Relaxed structures: Be4CdTe5

Films of Be4CdTe5 with (100) faces were cut to different thicknesses. Each has the bulk's composition, and bare surfaces. Indices refer to the conventional cell of the ordered crystal (I-4m2). The in-plane lattice was held at the bulk's, and all atoms relaxed.

The (100) surface of Be4CdTe5 (I-4m2), 4.1 Å film, relaxed in HSE06:
20
Lattice="4.0751 0 0 0 29.6271 0 0 0 15.0274" pbc="T T F"
Te 0 13.7 5.678
Te 0 1.715 5.764
Be 2.038 2.666 6.631
Te 0 7.532 6.672
Te 0 19.148 6.749
Be 0 11.795 7.042
Cd 2.038 14.81 7.129
Te 0 25.67 7.142
Be 2.038 8.629 7.197
Be 2.038 20.25 7.341
Be 0 5.437 7.686
Be 0 23.443 7.83
Te 2.038 10.856 7.885
Cd 0 29.624 7.898
Be 2.038 26.608 7.986
Te 2.038 4.335 8.278
Be 0 17.479 8.396
Te 2.038 22.345 8.356
Te 2.038 16.529 9.264
Te 2.038 28.514 9.349

The (100) surface of Be4CdTe5 (I-4m2), 4.1 Å film, relaxed in PBEsol:
20
Lattice="4.0532 0 0 0 29.4183 0 0 0 15.0274" pbc="T T F"
Te 0 13.624 5.732
Te 0 1.745 5.754
Te 0 18.955 6.633
Be 2.027 2.642 6.688
Te 0 7.462 6.82
Be 0 11.735 7.112
Te 0 25.517 7.062
Cd 2.027 14.722 7.182
Be 2.027 20.061 7.227
Be 2.027 8.564 7.335
Be 0 23.274 7.692
Cd 0 0.013 7.846
Be 0 5.352 7.8
Be 2.027 26.444 7.916
Te 2.027 10.808 7.966
Te 2.027 22.171 8.207
Be 0 17.351 8.339
Te 2.027 4.246 8.394
Te 2.027 16.454 9.273
Te 2.027 28.334 9.295

The (100) surface of Be4CdTe5 (I-4m2), 4.1 Å film, relaxed in r2SCAN:
20
Lattice="4.0918 0 0 0 29.723 0 0 0 15.0274" pbc="T T F"
Te 0 13.836 5.632
Te 0 1.647 5.693
Be 2.046 2.597 6.567
Te 0 19.105 6.779
Te 0 7.566 6.917
Be 0 11.908 6.978
Cd 2.046 14.886 7.124
Te 0 25.84 7.201
Be 2.046 8.689 7.346
Be 2.046 20.247 7.282
Be 0 5.386 7.746
Be 0 23.551 7.681
Te 2.046 10.979 7.827
Cd 0 0.025 7.903
Be 2.046 26.77 8.049
Te 2.046 22.428 8.11
Te 2.046 4.243 8.249
Be 0 17.458 8.46
Te 2.046 16.509 9.335
Te 2.046 28.698 9.395

The (100) surface of Be4CdTe5 (I-4m2), 6.1 Å film, relaxed in HSE06:
30
Lattice="4.0751 0 0 0 29.6271 0 0 0 17.0548" pbc="T T F"
Te 0 1.925 6.144
Te 0 12.871 6.334
Te 0 7.37 6.414
Te 0 19.512 6.414
Te 0 25.134 6.409
Cd 2.038 14.597 6.849
Be 2.038 2.962 6.862
Be 2.038 8.49 6.989
Be 2.038 20.633 6.98
Be 2.038 26.26 6.971
Cd 0 0.394 8.527
Te 2.038 4.677 8.527
Be 0 6.097 8.527
Te 2.038 10.315 8.527
Be 0 11.756 8.527
Te 2.038 16.824 8.527
Be 0 18.234 8.527
Te 2.038 22.452 8.527
Be 0 23.867 8.527
Te 2.038 28.061 8.527
Be 2.038 8.49 10.066
Be 2.038 20.633 10.075
Be 2.038 26.26 10.084
Be 2.038 2.962 10.193
Cd 2.038 14.597 10.206
Te 0 7.37 10.64
Te 0 19.512 10.641
Te 0 25.134 10.646
Te 0 12.871 10.721
Te 0 1.925 10.91

The (100) surface of Be4CdTe5 (I-4m2), 6.1 Å film, relaxed in PBEsol:
30
Lattice="4.0532 0 0 0 29.4183 0 0 0 17.0548" pbc="T T F"
Te 0 1.888 6.137
Te 0 12.777 6.34
Te 0 7.295 6.409
Te 0 19.374 6.41
Te 0 24.971 6.406
Be 2.027 2.915 6.88
Cd 2.027 14.478 6.91
Be 2.027 8.408 7.011
Be 2.027 20.489 7.003
Be 2.027 26.092 6.993
Cd 0 0.424 8.527
Te 2.027 4.638 8.527
Be 0 6.051 8.527
Te 2.027 10.246 8.527
Be 0 11.678 8.527
Te 2.027 16.72 8.527
Be 0 18.124 8.527
Te 2.027 22.321 8.527
Be 0 23.73 8.527
Te 2.027 27.905 8.527
Be 2.027 8.408 10.044
Cd 2.027 14.478 10.145
Be 2.027 20.489 10.051
Be 2.027 26.092 10.062
Be 2.027 2.915 10.175
Te 0 7.295 10.645
Te 0 19.374 10.645
Te 0 24.971 10.649
Te 0 12.777 10.715
Te 0 1.888 10.917

The (100) surface of Be4CdTe5 (I-4m2), 6.1 Å film, relaxed in r2SCAN:
30
Lattice="4.0918 0 0 0 29.723 0 0 0 17.0548" pbc="T T F"
Te 0 1.921 6.135
Te 0 12.917 6.332
Te 0 7.385 6.401
Te 0 19.585 6.402
Te 0 25.231 6.399
Be 2.046 2.96 6.854
Cd 2.046 14.629 6.878
Be 2.046 8.508 6.975
Be 2.046 20.709 6.968
Be 2.046 26.359 6.964
Cd 0 0.402 8.527
Te 2.046 4.679 8.527
Be 0 6.109 8.527
Te 2.046 10.333 8.527
Be 0 11.785 8.527
Te 2.046 16.881 8.527
Be 0 18.302 8.527
Te 2.046 22.531 8.527
Be 0 23.956 8.527
Te 2.046 28.167 8.527
Be 2.046 8.508 10.079
Be 2.046 20.709 10.086
Be 2.046 26.359 10.091
Be 2.046 2.96 10.201
Cd 2.046 14.629 10.177
Te 0 7.385 10.654
Te 0 12.917 10.723
Te 0 19.585 10.653
Te 0 25.231 10.656
Te 0 1.921 10.92

The (100) surface of Be4CdTe5 (I-4m2), 8.1 Å film, relaxed in HSE06:
40
Lattice="4.0751 0 0 0 29.6271 0 0 0 19.0822" pbc="T T F"
Te 0 12.717 6.024
Te 0 19.642 6.159
Te 0 1.958 6.371
Te 0 7.203 6.529
Te 0 25.256 6.526
Cd 2.038 14.409 6.667
Be 2.038 20.692 6.853
Be 2.038 8.337 7.08
Be 2.038 2.94 7.175
Be 2.038 26.3 7.232
Te 2.038 16.765 8.106
Be 0 18.156 8.093
Be 0 11.667 8.199
Te 2.038 10.267 8.457
Te 2.038 22.403 8.491
Be 0 23.809 8.494
Cd 0 0.293 8.623
Be 0 6.029 8.667
Te 2.038 4.627 8.855
Te 2.038 27.99 8.893
Te 0 13.176 10.189
Te 0 19.44 10.227
Be 2.038 20.842 10.415
Cd 2.038 15.106 10.459
Te 0 7.59 10.591
Be 2.038 8.996 10.589
Te 0 25.08 10.625
Be 2.038 26.48 10.883
Te 0 1.951 10.976
Be 2.038 3.342 10.989
Be 0 11.487 11.85
Be 0 17.754 11.907
Be 0 23.151 12.002
Be 0 5.878 12.229
Cd 0 29.222 12.415
Te 2.038 10.442 12.556
Te 2.038 22.016 12.553
Te 2.038 16.771 12.711
Te 2.038 4.828 12.923
Te 2.038 27.531 13.059

The (100) surface of Be4CdTe5 (I-4m2), 8.1 Å film, relaxed in PBEsol:
40
Lattice="4.0532 0 0 0 29.4183 0 0 0 19.0822" pbc="T T F"
Te 0 12.632 6.022
Te 0 19.509 6.147
Te 0 1.91 6.396
Te 0 7.125 6.533
Te 0 25.088 6.541
Cd 2.027 14.29 6.723
Be 2.027 20.546 6.87
Be 2.027 8.257 7.103
Be 2.027 2.885 7.218
Be 2.027 26.124 7.269
Te 2.027 16.658 8.094
Be 0 18.038 8.081
Be 0 11.596 8.193
Te 2.027 10.203 8.45
Te 2.027 22.259 8.499
Be 0 23.656 8.509
Cd 0 0.309 8.668
Be 0 5.984 8.68
Te 2.027 4.59 8.873
Te 2.027 27.814 8.923
Te 0 13.105 10.159
Te 0 19.299 10.209
Cd 2.027 15.018 10.415
Be 2.027 20.693 10.402
Te 0 7.55 10.584
Be 2.027 8.947 10.573
Te 0 24.913 10.632
Be 2.027 26.305 10.889
Te 0 1.948 10.988
Be 2.027 3.329 11.001
Be 0 11.415 11.813
Be 0 17.594 11.865
Be 0 22.966 11.979
Be 0 5.837 12.212
Cd 0 28.999 12.359
Te 2.027 10.379 12.541
Te 2.027 21.834 12.549
Te 2.027 16.619 12.686
Te 2.027 4.8 12.935
Te 2.027 27.341 13.061

The (100) surface of Be4CdTe5 (I-4m2), 8.1 Å film, relaxed in r2SCAN:
40
Lattice="4.0918 0 0 0 29.723 0 0 0 19.0822" pbc="T T F"
Te 0 12.763 6.007
Te 0 19.713 6.137
Te 0 1.946 6.375
Te 0 7.221 6.512
Te 0 25.355 6.523
Cd 2.046 14.437 6.685
Be 2.046 20.764 6.834
Be 2.046 8.36 7.061
Be 2.046 2.933 7.177
Be 2.046 26.403 7.231
Te 2.046 16.817 8.084
Be 0 18.217 8.075
Be 0 11.704 8.186
Te 2.046 10.295 8.444
Te 2.046 22.476 8.482
Be 0 23.89 8.489
Cd 0 0.3 8.644
Be 0 6.046 8.662
Te 2.046 4.635 8.853
Te 2.046 28.094 8.901
Te 0 13.233 10.181
Te 0 19.496 10.229
Cd 2.046 15.162 10.438
Be 2.046 20.907 10.42
Te 0 7.614 10.6
Be 2.046 9.029 10.593
Te 0 25.157 10.638
Be 2.046 26.565 10.897
Te 0 1.955 10.998
Be 2.046 3.355 11.007
Be 0 11.541 11.852
Be 0 17.795 11.905
Be 0 23.221 12.021
Be 0 5.902 12.248
Cd 0 29.298 12.398
Te 2.046 10.494 12.559
Te 2.046 22.082 12.57
Te 2.046 16.807 12.707
Te 2.046 4.852 12.946
Te 2.046 27.624 13.075
